Relaxed surfaces of Rb2C13B3 (P6/mmm)

Miller indices refer to the conventional cell with roughly a = 10.2 Å, c = 5.7 Å. A slab's termination, or an adsorbate's site, needn't be the most stable one. Unless it was free, the lattice is the bulk crystal's, which may come from another functional.

A (0001) slab (12 B, 52 C and 8 Rb atoms), relaxed in r2SCAN with the first 4 atoms held:
72
Lattice="10.2129 0 0 -5.1065 8.8447 0 0 0 27.2649" pbc="T T F"
Rb 0 0 13.632
Rb 5.106 0 13.632
Rb -2.553 4.422 13.632
Rb 2.553 4.422 13.632
Rb -2.553 4.422 8.256
Rb 2.553 4.422 8.256
C 1.226 0.708 10.724
C 8.987 0.708 10.724
C 0 1.416 10.727
C 5.106 7.428 10.727
C -3.88 8.137 10.724
C 3.88 8.137 10.724
C 3.886 0.721 10.759
C 6.326 0.721 10.759
B 2.554 1.471 10.773
C 5.106 1.474 10.774
B 7.659 1.471 10.773
B 0 2.947 10.79
C 5.106 2.943 10.818
C 2.57 2.996 10.832
C 7.643 2.996 10.832
C -1.311 3.725 10.834
C 1.311 3.725 10.834
C 3.838 3.678 10.843
C 6.375 3.678 10.843
C 3.796 5.12 10.834
C 6.417 5.12 10.834
C -1.269 5.166 10.843
C 1.269 5.166 10.843
C -2.537 5.848 10.832
C 2.537 5.848 10.832
C 0 5.901 10.818
B 5.106 5.897 10.79
B -2.552 7.374 10.773
C 0 7.371 10.774
B 2.552 7.374 10.773
C -1.22 8.124 10.759
C 1.22 8.124 10.759
C 1.232 0.712 16.419
C 3.881 0.728 16.445
C 6.332 0.728 16.445
C 8.981 0.712 16.419
C 0 1.423 16.422
C 5.106 7.421 16.422
C -3.875 8.133 16.419
C -1.225 8.117 16.445
C 1.225 8.117 16.445
C 3.875 8.133 16.419
B 2.556 1.48 16.463
C 5.106 1.487 16.457
B 7.657 1.48 16.463
B 0 2.954 16.486
C 2.569 3.005 16.52
C 5.106 2.953 16.503
C 7.644 3.005 16.52
C -1.317 3.726 16.524
C 1.317 3.726 16.524
C 3.833 3.685 16.529
C 6.38 3.685 16.529
C 3.789 5.119 16.524
C 6.424 5.119 16.524
C -1.273 5.159 16.529
C 1.273 5.159 16.529
C -2.538 5.84 16.52
C 2.538 5.84 16.52
C 0 5.892 16.503
B 5.106 5.89 16.486
B -2.55 7.365 16.463
C 0 7.358 16.457
B 2.55 7.365 16.463
Rb 0 0 19.004
Rb 5.106 0 19.029

A (0001) slab (12 B, 52 C and 8 Rb atoms), relaxed in r2SCAN with the first 36 atoms held:
72
Lattice="10.2129 0 0 -5.1065 8.8447 0 0 0 24.4236" pbc="T T F"
C 1.229 0.71 10.791
C 3.884 0.725 10.791
C 6.329 0.725 10.791
C 8.984 0.71 10.791
C 0 1.419 10.791
B 2.555 1.475 10.791
C 5.106 1.48 10.791
B 7.657 1.475 10.791
C 5.106 2.948 10.791
B 0 2.951 10.791
C 2.569 3.001 10.791
C 7.644 3.001 10.791
C -1.314 3.726 10.791
C 1.314 3.726 10.791
C 3.835 3.682 10.791
C 6.378 3.682 10.791
C 3.792 5.119 10.791
C 6.421 5.119 10.791
C -1.271 5.163 10.791
C 1.271 5.163 10.791
C -2.537 5.844 10.791
C 2.537 5.844 10.791
C 0 5.896 10.791
B 5.106 5.894 10.791
B -2.551 7.369 10.791
C 0 7.364 10.791
B 2.551 7.369 10.791
C 5.106 7.425 10.791
C -3.877 8.135 10.791
C -1.223 8.12 10.791
C 1.223 8.12 10.791
C 3.877 8.135 10.791
Rb 0 0 13.632
Rb 5.106 0 13.632
Rb -2.553 4.422 13.632
Rb 2.553 4.422 13.632
Rb 0 0 8.106
Rb 5.106 0 8.107
Rb -2.553 4.422 8.107
Rb 2.553 4.422 8.107
C 1.221 0.705 16.489
C 3.889 0.717 16.494
C 6.324 0.717 16.494
C 8.992 0.705 16.489
C 0 1.41 16.489
B 2.55 1.472 16.498
C 5.106 1.48 16.494
B 7.663 1.472 16.498
B 0 2.945 16.498
C 5.106 2.948 16.484
C 2.565 3.01 16.494
C 7.648 3.01 16.494
C -1.324 3.727 16.494
C 1.324 3.727 16.494
C 3.835 3.683 16.494
C 6.378 3.683 16.494
C 3.782 5.118 16.494
C 6.431 5.118 16.494
C -1.272 5.162 16.494
C 1.272 5.162 16.494
C -2.541 5.835 16.494
C 2.541 5.835 16.494
C 0 5.896 16.484
B 5.106 5.9 16.498
B -2.556 7.372 16.498
C 0 7.365 16.494
B 2.556 7.372 16.498
C 5.106 7.435 16.489
C -3.886 8.14 16.489
C -1.217 8.128 16.494
C 1.217 8.128 16.494
C 3.886 8.14 16.489
